Relaxed surfaces of Au2GeP3 (P2/c)

Miller indices refer to the conventional cell with roughly a = 14.4 Å, b = 6.1 Å, c = 6.1 Å, beta = 122.3°. A slab's termination, or an adsorbate's site, needn't be the most stable one. Unless it was free, the lattice is the bulk crystal's, which may come from another functional.

A (100) slab (8 Au, 4 Ge and 12 P atoms), relaxed in RPBE:
24
Lattice="6.2374 0 0 0 6.1866 0 0 0 24.7642" pbc="T T F"
P 4.201 0.808 7.01
P 1.082 5.379 7.01
Au 1.837 1.505 7.571
Au 4.956 4.681 7.571
P 5.665 2.235 7.92
P 2.546 3.951 7.92
Ge 5.405 2.343 10.316
Ge 2.286 3.844 10.316
Au 3.067 1.484 10.838
Au 6.186 4.703 10.838
P 0.759 0.793 11.278
P 3.878 5.393 11.278
P 0.435 0.793 13.486
P 3.554 5.393 13.486
Au 4.364 1.484 13.926
Au 1.245 4.703 13.926
Ge 2.026 2.343 14.448
Ge 5.145 3.844 14.448
P 1.766 2.235 16.844
P 4.885 3.951 16.844
Au 5.594 1.505 17.193
Au 2.475 4.681 17.193
P 3.23 0.808 17.754
P 0.112 5.379 17.754

A (100) slab with H added as an adsorbate (8 Au, 4 Ge, 1 H and 12 P atoms), relaxed in RPBE with the first 12 atoms held:
25
Lattice="0 6.1866 0 -6.2374 0 0 0 0 24.7642" pbc="T T F"
P -2.037 0.808 5.76
P -5.156 5.379 5.76
Au -4.4 1.505 6.321
Au -1.281 4.681 6.321
P -0.573 2.235 6.67
P -3.691 3.951 6.67
Ge -0.832 2.343 9.066
Ge -3.951 3.844 9.066
Au -3.17 1.484 9.588
Au -0.052 4.703 9.588
P -5.479 0.793 10.028
P -2.36 5.393 10.028
P -5.806 0.79 12.234
P -2.693 5.395 12.234
Au -1.881 1.479 12.678
Au -4.996 4.697 12.675
Ge -4.22 2.337 13.212
Ge -1.101 3.837 13.169
P -4.506 2.226 15.622
P -1.467 3.892 15.565
Au -0.736 1.539 15.967
Au -3.792 4.667 15.959
P -6.166 5.4 16.22
P -3.085 0.82 16.552
H -0.095 5.225 17.63

A (100) slab with Cl added as an adsorbate (8 Au, 1 Cl, 4 Ge and 12 P atoms), relaxed in RPBE with the first 12 atoms held:
25
Lattice="0 6.1866 0 -6.2374 0 0 0 0 24.7642" pbc="T T F"
P -2.037 0.808 5.76
P -5.156 5.379 5.76
Au -4.4 1.505 6.321
Au -1.281 4.681 6.321
P -0.573 2.235 6.67
P -3.691 3.951 6.67
Ge -0.832 2.343 9.066
Ge -3.951 3.844 9.066
Au -3.17 1.484 9.588
Au -0.052 4.703 9.588
P -5.479 0.793 10.028
P -2.36 5.393 10.028
P -5.809 0.783 12.238
P -2.688 5.391 12.231
Au -1.873 1.48 12.688
Au -4.998 4.7 12.685
Ge -4.212 2.338 13.178
Ge -1.107 3.85 13.205
P -4.618 2.332 15.569
P -1.426 4.003 15.597
Au -0.71 1.554 15.949
Au -3.887 4.698 15.961
P -3.088 0.837 16.317
P -0.001 5.401 16.538
Cl -3.298 1.103 18.385
